Relaxed structures from a DFT study of CH3CH2C adsorbed on Mo(110)

They can include metastable forms and reference structures, such as a clean host or a free molecule. Learned potentials proposed many of the starting structures, and made any amorphous part.

A slab (C3H5Mo64), relaxed in rev-vdW-DF2 with the first 32 atoms held:
72
Lattice="10.9074 0 0 -3.6358 10.2836 0 0 0 25" pbc="T T F"
Mo 0 0 6
Mo 2.727 0 6
Mo 5.454 0 6
Mo 8.181 0 6
Mo -0.909 2.571 6
Mo 1.818 2.571 6
Mo 4.545 2.571 6
Mo 7.272 2.571 6
Mo -1.818 5.142 6
Mo 0.909 5.142 6
Mo 3.636 5.142 6
Mo 6.363 5.142 6
Mo -2.727 7.713 6
Mo 0 7.713 6
Mo 2.727 7.713 6
Mo 5.454 7.713 6
Mo 0.909 1.285 8.226
Mo 3.636 1.285 8.226
Mo 6.363 1.285 8.226
Mo 9.089 1.285 8.226
Mo 0 3.856 8.226
Mo 2.727 3.856 8.226
Mo 5.454 3.856 8.226
Mo 8.181 3.856 8.226
Mo -0.909 6.427 8.226
Mo 1.818 6.427 8.226
Mo 4.545 6.427 8.226
Mo 7.272 6.427 8.226
Mo -1.818 8.998 8.226
Mo 0.909 8.998 8.226
Mo 3.636 8.998 8.226
Mo 6.363 8.998 8.226
Mo 5.453 -0.001 10.448
Mo 7.294 2.603 10.422
Mo -0.02 7.684 10.43
Mo 0 0 10.462
Mo 8.175 0.01 10.475
Mo -0.898 2.569 10.462
Mo 1.832 2.56 10.474
Mo 4.556 2.569 10.475
Mo -1.817 5.143 10.461
Mo 0.913 5.131 10.463
Mo 3.635 5.141 10.461
Mo 6.357 5.151 10.463
Mo 2.715 7.716 10.476
Mo 5.439 7.723 10.475
Mo 8.169 7.714 10.463
Mo -0.902 10.274 10.478
Mo 0.931 1.276 12.599
Mo 6.402 1.338 12.63
Mo 9.105 1.276 12.603
Mo 2.741 3.835 12.598
Mo 8.174 3.847 12.585
Mo -0.001 3.856 12.6
Mo 5.44 3.869 12.601
Mo -0.906 6.433 12.589
Mo 1.832 6.408 12.601
Mo 4.529 6.446 12.601
Mo 7.271 6.427 12.601
Mo 0.865 8.936 12.635
Mo -1.843 9.004 12.603
Mo 6.337 9.004 12.601
Mo 3.687 1.243 12.661
Mo 3.576 9.035 12.658
C 1.836 10.277 13.9
C 1.751 10.179 15.416
H 3.631 1.172 15.621
H 1.243 9.238 15.701
H 2.772 10.109 15.833
H 5.177 2.022 15.857
C 4.646 1.078 16.047
H 4.54 0.943 17.134

A slab (C3H5Mo64), relaxed in rev-vdW-DF2 with the first 32 atoms held:
72
Lattice="10.9074 0 0 -3.6358 10.2836 0 0 0 25" pbc="T T F"
Mo 0 0 6
Mo 2.727 0 6
Mo 5.454 0 6
Mo 8.181 0 6
Mo -0.909 2.571 6
Mo 1.818 2.571 6
Mo 4.545 2.571 6
Mo 7.272 2.571 6
Mo -1.818 5.142 6
Mo 0.909 5.142 6
Mo 3.636 5.142 6
Mo 6.363 5.142 6
Mo -2.727 7.713 6
Mo 0 7.713 6
Mo 2.727 7.713 6
Mo 5.454 7.713 6
Mo 0.909 1.285 8.226
Mo 3.636 1.285 8.226
Mo 6.363 1.285 8.226
Mo 9.089 1.285 8.226
Mo 0 3.856 8.226
Mo 2.727 3.856 8.226
Mo 5.454 3.856 8.226
Mo 8.181 3.856 8.226
Mo -0.909 6.427 8.226
Mo 1.818 6.427 8.226
Mo 4.545 6.427 8.226
Mo 7.272 6.427 8.226
Mo -1.818 8.998 8.226
Mo 0.909 8.998 8.226
Mo 3.636 8.998 8.226
Mo 6.363 8.998 8.226
Mo 8.181 0.001 10.448
Mo -0.889 2.599 10.43
Mo 2.705 7.681 10.422
Mo 2.727 0.001 10.461
Mo 10.901 0.01 10.476
Mo 1.829 2.57 10.463
Mo 4.56 2.561 10.474
Mo 7.283 2.567 10.478
Mo 0.908 5.141 10.461
Mo 3.641 5.132 10.462
Mo 6.363 5.142 10.462
Mo -1.823 5.152 10.463
Mo -0.01 7.715 10.463
Mo 5.442 7.714 10.475
Mo 8.166 7.724 10.475
Mo 1.824 10.273 10.475
Mo 0.932 1.279 12.601
Mo 3.661 1.28 12.598
Mo 9.133 1.347 12.634
Mo 5.47 3.839 12.599
Mo -0.005 3.851 12.589
Mo 2.727 3.857 12.6
Mo 8.167 3.878 12.603
Mo -0.909 6.428 12.602
Mo 1.825 6.437 12.585
Mo 4.559 6.415 12.603
Mo 7.258 6.449 12.601
Mo 3.599 8.943 12.629
Mo -1.841 9.007 12.601
Mo 0.892 9.007 12.601
Mo 6.42 1.251 12.661
Mo 6.308 9.042 12.658
C 4.556 10.27 13.9
C 8.254 0.093 15.416
H 6.507 1.38 15.617
H 8.996 0.861 15.706
H 4.992 9.423 15.832
H 2.525 9.932 15.851
C 6.901 0.44 16.044
H 6.993 0.58 17.131

A slab (C3H5Mo64), relaxed in rev-vdW-DF2 with the first 32 atoms held:
72
Lattice="10.9074 0 0 -3.6358 10.2836 0 0 0 25" pbc="T T F"
Mo 0 0 6
Mo 2.727 0 6
Mo 5.454 0 6
Mo 8.181 0 6
Mo -0.909 2.571 6
Mo 1.818 2.571 6
Mo 4.545 2.571 6
Mo 7.272 2.571 6
Mo -1.818 5.142 6
Mo 0.909 5.142 6
Mo 3.636 5.142 6
Mo 6.363 5.142 6
Mo -2.727 7.713 6
Mo 0 7.713 6
Mo 2.727 7.713 6
Mo 5.454 7.713 6
Mo 0.909 1.285 8.226
Mo 3.636 1.285 8.226
Mo 6.363 1.285 8.226
Mo 9.089 1.285 8.226
Mo 0 3.856 8.226
Mo 2.727 3.856 8.226
Mo 5.454 3.856 8.226
Mo 8.181 3.856 8.226
Mo -0.909 6.427 8.226
Mo 1.818 6.427 8.226
Mo 4.545 6.427 8.226
Mo 7.272 6.427 8.226
Mo -1.818 8.998 8.226
Mo 0.909 8.998 8.226
Mo 3.636 8.998 8.226
Mo 6.363 8.998 8.226
Mo -0.887 2.603 10.422
Mo 2.707 7.684 10.43
Mo 4.545 10.282 10.448
Mo 2.727 0 10.461
Mo 10.902 0.011 10.475
Mo 1.828 2.569 10.463
Mo 4.559 2.56 10.475
Mo 7.283 2.569 10.475
Mo 0.91 5.143 10.461
Mo 3.64 5.131 10.463
Mo 6.363 5.141 10.462
Mo 9.084 5.151 10.462
Mo -0.011 7.713 10.463
Mo 5.442 7.716 10.478
Mo 8.165 7.723 10.474
Mo 1.824 10.274 10.476
Mo 0.925 1.276 12.601
Mo 3.659 1.276 12.601
Mo 9.126 1.34 12.629
Mo -0.007 3.847 12.585
Mo 5.468 3.834 12.601
Mo 2.727 3.855 12.601
Mo 8.166 3.868 12.603
Mo -0.909 6.426 12.601
Mo 1.822 6.432 12.589
Mo 4.558 6.406 12.603
Mo 7.256 6.445 12.6
Mo 3.592 8.936 12.635
Mo -1.843 9.004 12.598
Mo 0.886 9.005 12.601
Mo 6.417 1.242 12.658
Mo 6.306 9.033 12.661
C 8.167 0.015 13.9
C 4.467 10.188 15.416
H 6.272 8.981 15.622
H 3.759 9.387 15.702
H 7.685 0.84 15.831
H 10.171 0.443 15.859
C 5.832 9.902 16.049
H 5.741 9.756 17.136
